Relaxed structures from a DFT study of Mo at the Σ5 (210)[001] symmetric tilt grain boundary in bcc W

They can include metastable forms and reference structures, such as a clean host or a free molecule. Learned potentials proposed many of the starting structures, and made any amorphous part.

A periodic cell (MoW145), relaxed in r2SCAN with the first 21 atoms held:
146
Lattice="12.676 0 0 0 7.0861 0 0 0 26.4684" pbc="T T T"
W 3.169 1.642 0
W 10.769 1.749 0.143
W 0.669 1.755 0.319
W 5.544 4.136 1.034
W 2.366 4.169 1.057
W 8.754 4.179 1.052
W 11.907 4.211 1.064
W 7.132 6.47 1.429
W 4.016 6.428 1.463
W 10.299 6.393 1.517
W 0.834 6.362 1.565
W 5.504 6.362 24.903
W 2.322 6.428 25.006
W 8.715 6.393 24.951
W 11.882 6.47 25.039
W 0.794 4.136 25.435
W 3.972 4.169 25.412
W 7.107 4.211 25.404
W 10.26 4.179 25.416
W 5.669 1.755 26.15
W 8.245 1.749 26.325
W 5.563 1.444 2.296
W 8.79 1.417 2.396
W 2.386 1.397 2.486
W 11.906 1.381 2.523
W 0.803 3.531 3.139
W 3.969 3.547 3.105
W 10.341 3.545 3.122
W 7.162 3.55 3.093
W 5.573 5.703 3.705
W 8.741 5.695 3.743
W 2.4 5.681 3.768
W 11.908 5.678 3.787
W 0.815 0.696 4.534
W 3.994 0.701 4.483
W 7.154 0.707 4.458
W 10.318 0.7 4.513
W 2.399 2.837 5.24
W 5.57 2.84 5.184
W 8.741 2.839 5.209
W 11.907 2.84 5.263
W 0.816 4.967 5.917
W 3.985 4.967 5.883
W 7.154 4.971 5.871
W 10.323 4.97 5.902
W 5.57 0.006 6.58
W 8.738 0.004 6.604
W 2.4 7.084 6.631
W 11.908 7.082 6.655
W 3.984 2.117 7.332
W 7.154 2.121 7.318
W 0.814 2.117 7.364
W 10.322 2.12 7.35
W 2.403 4.249 8.025
W 5.57 4.249 7.972
W 8.737 4.252 7.995
W 11.908 4.248 8.051
W 3.981 6.388 8.72
W 7.153 6.393 8.701
W 0.815 6.381 8.775
W 10.331 6.387 8.752
W 5.568 1.411 9.448
W 2.4 1.394 9.493
W 8.736 1.406 9.468
W 11.908 1.384 9.53
W 0.824 3.538 10.142
W 4 3.545 10.11
W 10.307 3.54 10.129
W 7.136 3.558 10.097
W 5.566 5.709 10.711
W 2.45 5.675 10.833
W 8.722 5.69 10.751
W 11.901 5.643 10.939
Mo 3.961 0.693 11.712
W 7.177 0.727 11.672
W 0.786 0.618 11.803
W 10.352 0.658 11.774
W 2.415 2.905 12.179
W 5.565 2.875 12.169
W 8.702 2.927 12.177
W 11.883 2.954 12.201
W 6.982 5.343 12.921
W 4.404 5.324 13.081
W 9.481 5.45 13.242
W 1.883 5.338 13.365
W 11.986 5.333 13.554
W 0.768 2.876 14.298
W 3.921 2.909 14.287
W 10.307 2.919 14.29
W 7.129 2.954 14.267
W 5.544 0.613 14.669
W 8.659 0.664 14.698
W 2.375 0.691 14.751
W 11.842 0.727 14.797
W 7.114 5.645 15.536
W 3.883 5.672 15.622
W 10.286 5.692 15.723
W 0.766 5.706 15.753
W 5.513 3.539 16.327
W 8.705 3.542 16.339
W 2.333 3.543 16.355
W 11.869 3.558 16.372
W 7.1 1.387 16.94
W 0.766 1.41 17.021
W 3.933 1.393 16.976
W 10.275 1.407 17.002
W 2.356 6.388 17.745
W 5.52 6.381 17.692
W 8.681 6.388 17.718
W 11.859 6.393 17.768
W 3.933 4.249 18.441
W 7.104 4.248 18.419
W 0.766 4.249 18.495
W 10.275 4.251 18.475
W 2.351 2.118 19.136
W 5.52 2.117 19.105
W 8.689 2.121 19.118
W 11.858 2.121 19.151
W 3.936 7.084 19.837
W 7.104 7.083 19.814
W 0.766 0.006 19.888
W 10.274 0.005 19.865
W 2.352 4.969 20.584
W 5.52 4.967 20.551
W 8.69 4.971 20.566
W 11.86 4.971 20.598
W 3.937 2.837 21.228
W 7.105 2.839 21.206
W 0.766 2.841 21.285
W 10.271 2.839 21.26
W 5.521 0.696 21.933
W 2.343 0.702 21.985
W 8.694 0.7 21.956
W 11.86 0.707 22.01
W 3.939 5.683 22.701
W 7.106 5.678 22.681
W 10.275 5.694 22.727
W 0.766 5.704 22.763
W 5.535 3.531 23.33
W 8.673 3.545 23.346
W 2.368 3.547 23.363
W 11.852 3.55 23.375
W 7.107 1.381 23.946
W 3.952 1.398 23.982
W 10.224 1.415 24.073
W 0.774 1.444 24.172

A periodic cell (MoW145), relaxed in r2SCAN with the first 21 atoms held:
146
Lattice="12.676 0 0 0 7.0861 0 0 0 26.4684" pbc="T T T"
W 3.169 1.642 0
W 10.769 1.749 0.143
W 0.669 1.755 0.319
W 5.544 4.136 1.034
W 2.366 4.169 1.057
W 8.754 4.179 1.052
W 11.907 4.211 1.064
W 7.132 6.47 1.429
W 4.016 6.428 1.463
W 10.299 6.393 1.517
W 0.834 6.362 1.565
W 5.504 6.362 24.903
W 2.322 6.428 25.006
W 8.715 6.393 24.951
W 11.882 6.47 25.039
W 0.794 4.136 25.435
W 3.972 4.169 25.412
W 7.107 4.211 25.404
W 10.26 4.179 25.416
W 5.669 1.755 26.15
W 8.245 1.749 26.325
W 5.563 1.444 2.297
W 8.789 1.416 2.396
W 2.386 1.396 2.486
W 11.905 1.381 2.523
W 0.803 3.531 3.139
W 3.969 3.546 3.106
W 10.34 3.544 3.123
W 7.162 3.55 3.094
W 5.573 5.702 3.706
W 8.74 5.695 3.743
W 2.399 5.681 3.768
W 11.907 5.678 3.788
W 0.814 0.696 4.535
W 3.994 0.7 4.484
W 7.153 0.706 4.459
W 10.317 0.699 4.514
W 2.398 2.836 5.24
W 5.57 2.839 5.185
W 8.74 2.839 5.21
W 11.906 2.84 5.263
W 0.815 4.967 5.918
W 3.985 4.967 5.885
W 7.154 4.971 5.873
W 10.322 4.969 5.904
W 5.57 0.004 6.582
W 8.737 0.003 6.607
W 2.4 7.083 6.631
W 11.906 7.082 6.655
W 3.984 2.117 7.333
W 7.152 2.12 7.32
W 0.814 2.117 7.364
W 10.32 2.119 7.351
W 2.403 4.249 8.025
W 5.569 4.247 7.971
W 8.735 4.251 7.998
W 11.907 4.247 8.052
W 3.983 6.387 8.726
W 7.149 6.391 8.707
W 0.813 6.382 8.774
W 10.329 6.386 8.753
W 5.567 1.411 9.45
W 2.4 1.394 9.492
W 8.733 1.404 9.471
W 11.906 1.382 9.531
W 0.822 3.537 10.139
W 4 3.545 10.112
W 10.306 3.54 10.129
W 7.134 3.556 10.098
Mo 5.564 5.704 10.706
W 2.442 5.675 10.827
W 8.72 5.689 10.754
W 11.903 5.642 10.942
W 3.957 0.698 11.72
W 7.175 0.727 11.684
W 0.789 0.621 11.805
W 10.352 0.655 11.777
W 2.416 2.909 12.18
W 5.564 2.872 12.171
W 8.701 2.924 12.176
W 11.884 2.956 12.201
W 6.968 5.337 12.918
W 4.385 5.339 13.068
W 9.462 5.446 13.248
W 1.866 5.351 13.358
W 11.97 5.334 13.556
W 0.768 2.882 14.298
W 3.924 2.922 14.284
W 10.308 2.917 14.29
W 7.135 2.955 14.268
W 5.543 0.614 14.656
W 2.38 0.695 14.742
W 8.661 0.669 14.698
W 11.848 0.73 14.796
W 7.118 5.648 15.532
W 3.885 5.672 15.617
W 10.287 5.696 15.724
W 0.767 5.708 15.751
W 5.516 3.54 16.326
W 8.708 3.544 16.339
W 2.335 3.545 16.353
W 11.87 3.559 16.372
W 7.102 1.388 16.939
W 0.768 1.411 17.019
W 3.935 1.395 16.971
W 10.276 1.409 17.002
W 2.358 6.39 17.742
W 5.522 6.383 17.688
W 8.681 6.39 17.717
W 11.861 6.394 17.767
W 7.106 4.25 18.418
W 3.934 4.251 18.439
W 0.768 4.25 18.494
W 10.276 4.253 18.475
W 2.352 2.12 19.134
W 5.521 2.118 19.103
W 8.69 2.122 19.117
W 11.859 2.122 19.15
W 3.937 -0.001 19.834
W 7.104 7.084 19.813
W 0.768 0.007 19.887
W 10.275 0.006 19.865
W 5.521 4.969 20.549
W 2.353 4.97 20.582
W 8.691 4.972 20.566
W 11.861 4.973 20.597
W 3.938 2.838 21.227
W 7.105 2.84 21.206
W 0.767 2.841 21.284
W 10.272 2.84 21.26
W 5.522 0.697 21.933
W 2.344 0.702 21.984
W 8.694 0.701 21.956
W 11.86 0.708 22.009
W 3.939 5.684 22.7
W 7.106 5.678 22.681
W 10.275 5.695 22.727
W 0.767 5.705 22.762
W 5.536 3.531 23.329
W 8.674 3.546 23.345
W 2.369 3.548 23.362
W 11.853 3.551 23.375
W 7.108 1.381 23.946
W 3.952 1.398 23.982
W 10.225 1.416 24.073
W 0.774 1.445 24.172

A periodic cell (MoW145), relaxed in r2SCAN with the first 21 atoms held:
146
Lattice="12.676 0 0 0 7.0861 0 0 0 26.4684" pbc="T T T"
W 3.169 1.642 0
W 10.769 1.749 0.143
W 0.669 1.755 0.319
W 5.544 4.136 1.034
W 2.366 4.169 1.057
W 8.754 4.179 1.052
W 11.907 4.211 1.064
W 7.132 6.47 1.429
W 4.016 6.428 1.463
W 10.299 6.393 1.517
W 0.834 6.362 1.565
W 5.504 6.362 24.903
W 2.322 6.428 25.006
W 8.715 6.393 24.951
W 11.882 6.47 25.039
W 0.794 4.136 25.435
W 3.972 4.169 25.412
W 7.107 4.211 25.404
W 10.26 4.179 25.416
W 5.669 1.755 26.15
W 8.245 1.749 26.325
W 5.562 1.444 2.297
W 8.788 1.416 2.396
W 2.385 1.396 2.487
W 11.905 1.381 2.522
W 0.802 3.53 3.139
W 3.968 3.546 3.106
W 7.16 3.55 3.093
W 10.34 3.544 3.122
W 5.571 5.702 3.707
W 8.738 5.694 3.743
W 2.398 5.681 3.769
W 11.906 5.678 3.787
W 0.813 0.695 4.535
W 3.991 0.699 4.484
W 7.15 0.706 4.459
W 10.316 0.699 4.513
W 2.397 2.836 5.242
W 5.567 2.839 5.186
W 8.738 2.838 5.209
W 11.905 2.838 5.262
W 0.814 4.966 5.917
W 3.982 4.966 5.886
W 7.151 4.97 5.872
W 10.32 4.969 5.902
W 5.566 0.004 6.582
W 8.734 0.003 6.604
W 2.398 7.082 6.634
W 11.905 7.081 6.654
W 3.98 2.116 7.334
W 7.149 2.119 7.318
W 0.811 2.115 7.364
W 10.318 2.118 7.35
W 2.399 4.246 8.028
W 5.565 4.248 7.976
W 8.732 4.25 7.994
W 11.903 4.246 8.048
W 3.976 6.385 8.728
W 7.146 6.391 8.704
W 10.327 6.386 8.75
W 0.811 6.379 8.777
W 2.396 1.391 9.497
W 5.563 1.407 9.45
W 8.73 1.404 9.467
W 11.904 1.384 9.527
W 0.816 3.536 10.14
W 3.996 3.54 10.113
W 10.3 3.539 10.128
W 7.135 3.555 10.097
W 5.558 5.704 10.725
W 8.717 5.69 10.747
W 2.442 5.668 10.85
W 11.886 5.646 10.925
W 3.954 0.693 11.721
W 7.162 0.724 11.677
W 0.793 0.606 11.809
W 10.351 0.665 11.769
W 2.409 2.911 12.182
W 5.565 2.873 12.169
W 8.703 2.916 12.178
W 11.878 2.955 12.199
W 7.023 5.327 12.912
Mo 4.472 5.342 13.121
W 9.534 5.448 13.222
W 1.966 5.335 13.408
W 12.045 5.345 13.532
W 0.772 2.88 14.296
W 3.92 2.905 14.288
W 10.313 2.926 14.289
W 7.129 2.954 14.267
W 5.55 0.637 14.67
W 8.666 0.658 14.691
W 2.381 0.699 14.75
W 11.843 0.727 14.791
W 7.113 5.649 15.526
W 3.898 5.678 15.637
W 10.296 5.692 15.711
W 0.771 5.709 15.757
W 5.515 3.544 16.324
W 8.708 3.544 16.337
W 2.338 3.548 16.356
W 11.876 3.559 16.37
W 7.106 1.389 16.938
W 0.77 1.414 17.019
W 3.938 1.399 16.978
W 10.278 1.409 16.998
W 2.36 6.392 17.744
W 5.525 6.386 17.693
W 8.686 6.391 17.713
W 11.863 6.395 17.765
W 3.937 4.252 18.443
W 7.108 4.251 18.416
W 0.77 4.251 18.496
W 10.279 4.254 18.471
W 2.354 2.121 19.137
W 5.523 2.12 19.105
W 8.692 2.123 19.116
W 11.861 2.123 19.149
W 3.939 0.001 19.838
W 7.108 7.085 19.812
W 0.768 0.008 19.887
W 10.277 0.007 19.863
W 2.354 4.971 20.583
W 5.524 4.97 20.55
W 8.693 4.973 20.565
W 11.862 4.973 20.596
W 3.939 2.839 21.228
W 7.107 2.841 21.205
W 0.768 2.842 21.284
W 10.273 2.841 21.258
W 5.524 0.698 21.933
W 2.344 0.703 21.985
W 8.696 0.702 21.955
W 11.861 0.709 22.009
W 3.941 5.684 22.701
W 7.108 5.679 22.681
W 10.276 5.695 22.726
W 0.768 5.705 22.762
W 5.537 3.532 23.329
W 8.675 3.546 23.345
W 2.369 3.549 23.363
W 11.853 3.551 23.375
W 7.109 1.382 23.946
W 3.953 1.399 23.982
W 10.225 1.416 24.072
W 0.774 1.445 24.172

A periodic cell (MoW145), relaxed in r2SCAN with the first 21 atoms held:
146
Lattice="12.676 0 0 0 7.0861 0 0 0 26.4684" pbc="T T T"
W 3.169 1.642 0
W 10.769 1.749 0.143
W 0.669 1.755 0.319
W 5.544 4.136 1.034
W 2.366 4.169 1.057
W 8.754 4.179 1.052
W 11.907 4.211 1.064
W 7.132 6.47 1.429
W 4.016 6.428 1.463
W 10.299 6.393 1.517
W 0.834 6.362 1.565
W 5.504 6.362 24.903
W 2.322 6.428 25.006
W 8.715 6.393 24.951
W 11.882 6.47 25.039
W 0.794 4.136 25.435
W 3.972 4.169 25.412
W 7.107 4.211 25.404
W 10.26 4.179 25.416
W 5.669 1.755 26.15
W 8.245 1.749 26.325
W 5.564 1.444 2.296
W 8.79 1.417 2.396
W 2.386 1.397 2.487
W 11.906 1.381 2.523
W 0.803 3.531 3.14
W 3.969 3.547 3.106
W 10.341 3.545 3.123
W 7.162 3.551 3.094
W 5.573 5.703 3.706
W 8.741 5.695 3.743
W 2.399 5.682 3.768
W 11.908 5.679 3.788
W 0.815 0.697 4.535
W 3.994 0.701 4.484
W 7.154 0.707 4.459
W 10.318 0.7 4.514
W 2.399 2.838 5.241
W 5.57 2.841 5.185
W 8.741 2.84 5.211
W 11.907 2.84 5.264
W 0.815 4.968 5.919
W 3.985 4.968 5.884
W 7.154 4.972 5.872
W 10.323 4.97 5.905
W 5.57 0.006 6.58
W 8.738 0.004 6.606
W 2.4 7.084 6.631
W 11.907 7.083 6.656
W 3.984 2.119 7.332
W 7.154 2.122 7.319
W 0.814 2.118 7.366
W 10.322 2.121 7.353
W 2.401 4.249 8.027
W 5.569 4.249 7.972
W 8.738 4.251 7.999
W 11.907 4.247 8.055
W 3.98 6.389 8.721
W 7.153 6.393 8.701
W 0.813 6.382 8.777
W 10.331 6.388 8.755
W 5.568 1.411 9.448
W 2.398 1.396 9.493
W 8.736 1.406 9.472
W 11.908 1.385 9.532
W 0.82 3.538 10.149
W 4 3.544 10.111
W 10.309 3.541 10.138
W 7.137 3.558 10.097
W 5.564 5.707 10.711
W 2.447 5.673 10.832
W 8.72 5.69 10.752
W 11.902 5.648 10.937
W 3.959 0.695 11.713
W 7.172 0.725 11.676
W 0.789 0.615 11.812
W 10.355 0.656 11.782
W 2.421 2.909 12.182
W 5.564 2.876 12.171
W 8.698 2.924 12.178
Mo 11.883 2.954 12.206
W 6.984 5.336 12.921
W 4.402 5.342 13.083
W 9.482 5.453 13.24
W 1.879 5.345 13.363
W 11.984 5.328 13.556
W 0.765 2.877 14.291
W 3.923 2.916 14.285
W 10.312 2.917 14.283
W 7.13 2.952 14.268
W 5.542 0.615 14.662
W 2.377 0.696 14.745
W 8.659 0.668 14.698
W 11.843 0.727 14.791
W 7.115 5.646 15.534
W 3.882 5.671 15.625
W 10.287 5.694 15.721
W 0.767 5.707 15.751
W 5.513 3.539 16.328
W 8.708 3.542 16.336
W 2.331 3.543 16.351
W 11.87 3.557 16.369
W 7.101 1.386 16.94
W 0.766 1.41 17.017
W 3.934 1.393 16.973
W 10.275 1.407 16.999
W 2.356 6.389 17.744
W 5.521 6.382 17.691
W 8.681 6.389 17.717
W 11.859 6.392 17.766
W 3.933 4.249 18.44
W 7.105 4.248 18.418
W 0.766 4.249 18.493
W 10.276 4.251 18.473
W 2.351 2.119 19.134
W 5.52 2.118 19.104
W 8.689 2.121 19.117
W 11.858 2.121 19.149
W 3.935 7.084 19.835
W 7.104 7.083 19.813
W 0.766 0.006 19.886
W 10.274 0.005 19.864
W 5.52 4.968 20.55
W 2.352 4.969 20.582
W 8.69 4.971 20.565
W 11.86 4.971 20.596
W 3.937 2.837 21.227
W 7.105 2.839 21.206
W 0.766 2.841 21.283
W 10.271 2.839 21.259
W 5.521 0.696 21.933
W 2.343 0.702 21.984
W 8.694 0.7 21.956
W 11.86 0.707 22.009
W 3.938 5.683 22.7
W 7.106 5.678 22.681
W 10.275 5.694 22.726
W 0.766 5.704 22.762
W 5.535 3.531 23.329
W 8.674 3.545 23.345
W 2.368 3.548 23.362
W 11.852 3.55 23.375
W 7.107 1.381 23.946
W 3.952 1.398 23.982
W 10.225 1.415 24.072
W 0.774 1.444 24.172

A slab (MoW145), relaxed in r2SCAN with the first 21 atoms held:
146
Lattice="12.676 0 0 0 7.0861 0 0 0 38.6" pbc="T T F"
W 5.509 6.376 17.733
W 2.324 6.441 17.822
W 8.72 6.402 17.778
W 11.882 6.481 17.849
W 0.792 4.147 18.247
W 3.969 4.187 18.225
W 7.107 4.219 18.223
W 10.26 4.182 18.231
W 5.672 1.766 18.973
W 8.247 1.747 19.135
W 3.168 1.678 19.284
W 10.762 1.746 19.426
W 0.662 1.762 19.589
W 5.533 4.149 20.318
W 2.357 4.187 20.337
W 8.745 4.184 20.334
W 11.898 4.22 20.34
W 4.002 6.439 20.74
W 7.122 6.482 20.714
W 0.82 6.38 20.831
W 10.286 6.406 20.784
W 2.314 4.889 6.498
W 11.897 4.89 6.499
W 0.768 2.866 7.104
W 3.869 2.884 7.123
W 10.344 2.884 7.126
W 7.11 2.754 7.166
W 2.369 0.749 7.742
W 5.526 0.806 7.741
W 8.69 0.805 7.744
W 11.844 0.75 7.747
W 0.768 5.676 8.385
W 3.939 5.685 8.373
W 10.275 5.684 8.377
W 7.107 5.755 8.456
W 5.527 3.578 9.097
W 8.689 3.577 9.101
W 2.353 3.546 9.159
W 11.86 3.547 9.162
W 0.768 1.401 9.837
W 3.947 1.423 9.826
W 7.109 1.433 9.847
W 10.267 1.423 9.831
W 5.531 6.385 10.514
W 8.686 6.385 10.517
W 2.364 6.38 10.55
W 11.849 6.381 10.556
W 3.945 4.268 11.245
W 0.768 4.273 11.271
W 7.109 4.262 11.251
W 10.269 4.268 11.254
W 5.521 2.14 11.943
W 8.697 2.14 11.949
W 2.347 2.137 11.965
W 11.865 2.138 11.97
W 7.111 0.011 12.647
W 0.765 0.018 12.689
W 3.929 0.014 12.656
W 10.286 0.016 12.669
W 2.348 4.984 13.395
W 5.521 4.988 13.37
W 8.696 4.989 13.38
W 11.864 4.984 13.402
W 3.935 2.859 14.046
W 7.109 2.859 14.032
W 0.767 2.858 14.088
W 10.279 2.86 14.067
W 2.342 0.714 14.797
W 5.521 0.712 14.758
W 8.702 0.714 14.775
W 11.864 0.719 14.816
W 3.937 5.699 15.517
W 7.109 5.696 15.503
W 10.28 5.709 15.537
W 0.767 5.718 15.569
W 5.536 3.55 16.15
W 2.37 3.56 16.175
W 8.675 3.561 16.162
W 11.854 3.561 16.184
W 3.955 1.411 16.802
W 7.11 1.4 16.758
W 10.23 1.431 16.883
W 0.779 1.456 16.979
W 5.547 1.457 21.583
W 8.775 1.431 21.678
W 2.373 1.414 21.764
W 11.896 1.402 21.804
W 0.793 3.55 22.413
W 3.957 3.563 22.39
W 7.148 3.56 22.375
W 10.329 3.562 22.403
W 2.392 5.701 23.046
W 5.56 5.719 22.994
W 8.723 5.71 23.025
W 11.894 5.697 23.059
W 7.14 0.72 23.748
W 0.807 0.715 23.808
W 3.986 0.716 23.764
W 10.302 0.714 23.786
W 2.392 2.86 24.519
W 5.559 2.86 24.475
W 8.725 2.859 24.493
W 11.894 2.862 24.534
W 0.806 4.988 25.187
W 3.978 4.987 25.173
W 7.14 4.981 25.155
W 10.307 4.989 25.183
W 2.397 0.016 25.909
W 5.563 0.019 25.877
W 8.716 0.018 25.891
W 11.893 0.016 25.918
W 0.806 2.145 26.626
W 3.979 2.135 26.604
W 7.14 2.141 26.594
W 10.305 2.135 26.611
W 2.387 4.271 27.312
W 5.557 4.27 27.295
W 8.724 4.271 27.301
W 11.899 4.27 27.319
W 0.805 6.384 28.032
W 3.967 6.383 28.031
W 7.139 6.38 27.985
W 10.317 6.384 28.038
W 2.385 1.429 28.741
W 5.556 1.408 28.737
W 8.725 1.409 28.741
W 11.902 1.429 28.746
W 7.141 3.547 29.4
W 10.309 3.55 29.418
W 3.975 3.55 29.413
W 0.805 3.593 29.455
W 2.378 5.714 30.171
W 5.56 5.682 30.173
W 8.723 5.683 30.175
W 11.906 5.714 30.175
W 7.143 0.749 30.809
W 0.803 0.815 30.814
W 3.948 0.765 30.846
W 10.335 0.764 30.854
W 2.444 2.9 31.444
W 11.841 2.9 31.447
W 5.579 2.881 31.483
W 8.703 2.881 31.486
Mo 7.14 4.777 32.134
W 4.032 4.934 32.053
W 10.252 4.935 32.056

A slab (MoW145), relaxed in r2SCAN with the first 21 atoms held:
146
Lattice="12.676 0 0 0 7.0861 0 0 0 38.6" pbc="T T F"
W 5.509 6.376 17.733
W 2.324 6.441 17.822
W 8.72 6.402 17.778
W 11.882 6.481 17.849
W 0.792 4.147 18.247
W 3.969 4.187 18.225
W 7.107 4.219 18.223
W 10.26 4.182 18.231
W 5.672 1.766 18.973
W 8.247 1.747 19.135
W 3.168 1.678 19.284
W 10.762 1.746 19.426
W 0.662 1.762 19.589
W 5.533 4.149 20.318
W 2.357 4.187 20.337
W 8.745 4.184 20.334
W 11.898 4.22 20.34
W 4.002 6.439 20.74
W 7.122 6.482 20.714
W 0.82 6.38 20.831
W 10.286 6.406 20.784
W 2.315 4.887 6.497
W 11.898 4.888 6.499
W 0.769 2.864 7.104
W 3.87 2.882 7.123
W 10.345 2.882 7.125
W 7.111 2.752 7.166
W 2.369 0.747 7.742
W 11.845 0.749 7.747
W 5.526 0.804 7.74
W 8.691 0.803 7.743
W 0.769 5.674 8.385
W 3.94 5.683 8.372
W 10.276 5.682 8.376
W 7.108 5.753 8.456
W 5.527 3.576 9.097
W 8.689 3.575 9.101
W 2.354 3.544 9.158
W 11.861 3.546 9.161
W 0.769 1.399 9.836
W 3.947 1.421 9.825
W 7.109 1.431 9.846
W 10.268 1.421 9.831
W 5.532 6.383 10.514
W 8.686 6.383 10.517
W 2.364 6.379 10.55
W 11.849 6.379 10.556
W 3.946 4.266 11.245
W 0.768 4.271 11.271
W 7.109 4.261 11.25
W 10.27 4.266 11.254
W 5.522 2.138 11.943
W 8.697 2.139 11.949
W 2.348 2.135 11.965
W 11.865 2.137 11.97
W 7.112 0.009 12.647
W 0.766 0.017 12.688
W 3.929 0.013 12.656
W 10.286 0.015 12.669
W 2.349 4.983 13.394
W 5.522 4.987 13.37
W 8.697 4.988 13.38
W 11.864 4.983 13.402
W 3.936 2.857 14.046
W 7.109 2.858 14.032
W 0.768 2.857 14.088
W 10.279 2.859 14.067
W 2.342 0.713 14.797
W 5.521 0.711 14.758
W 8.703 0.713 14.775
W 11.864 0.718 14.816
W 3.937 5.698 15.516
W 7.11 5.695 15.503
W 10.28 5.708 15.537
W 0.767 5.717 15.569
W 5.536 3.55 16.149
W 2.37 3.559 16.175
W 8.675 3.561 16.161
W 11.854 3.561 16.184
W 3.955 1.411 16.801
W 7.11 1.399 16.758
W 10.23 1.431 16.883
W 0.779 1.456 16.979
W 5.548 1.457 21.583
W 8.775 1.431 21.678
W 2.373 1.413 21.764
W 11.896 1.402 21.804
W 0.793 3.55 22.413
W 3.957 3.562 22.39
W 7.148 3.559 22.375
W 10.329 3.562 22.403
W 2.391 5.701 23.046
W 5.561 5.718 22.994
W 8.724 5.709 23.025
W 11.894 5.696 23.059
W 7.14 0.719 23.748
W 0.807 0.714 23.808
W 3.986 0.715 23.765
W 10.302 0.713 23.786
W 2.392 2.859 24.519
W 5.56 2.858 24.475
W 8.725 2.858 24.494
W 11.895 2.862 24.534
W 0.806 4.987 25.187
W 3.978 4.986 25.173
W 7.14 4.98 25.155
W 10.308 4.988 25.184
W 2.397 0.015 25.909
W 5.563 0.018 25.876
W 8.717 0.017 25.891
W 11.893 0.014 25.918
W 0.806 2.143 26.626
W 3.98 2.134 26.604
W 7.14 2.139 26.594
W 10.305 2.134 26.61
W 2.387 4.27 27.313
W 5.557 4.268 27.294
W 8.725 4.27 27.302
W 11.899 4.269 27.319
W 0.804 6.382 28.035
W 3.965 6.382 28.029
W 7.143 6.379 27.985
W 10.318 6.382 28.041
W 2.384 1.427 28.741
W 5.556 1.404 28.735
W 8.727 1.407 28.741
W 11.902 1.428 28.745
W 3.973 3.548 29.415
W 7.144 3.541 29.398
W 10.31 3.552 29.416
W 0.804 3.592 29.456
W 2.373 5.712 30.174
W 5.562 5.679 30.166
W 8.729 5.681 30.186
W 11.907 5.709 30.18
W 7.147 0.738 30.818
W 0.805 0.811 30.814
W 3.943 0.763 30.845
W 10.331 0.78 30.84
W 2.445 2.901 31.445
W 11.836 2.901 31.441
W 5.578 2.865 31.477
W 8.704 2.879 31.486
W 7.119 4.81 32.098
W 4.051 4.936 32.058
Mo 10.26 4.913 32.081
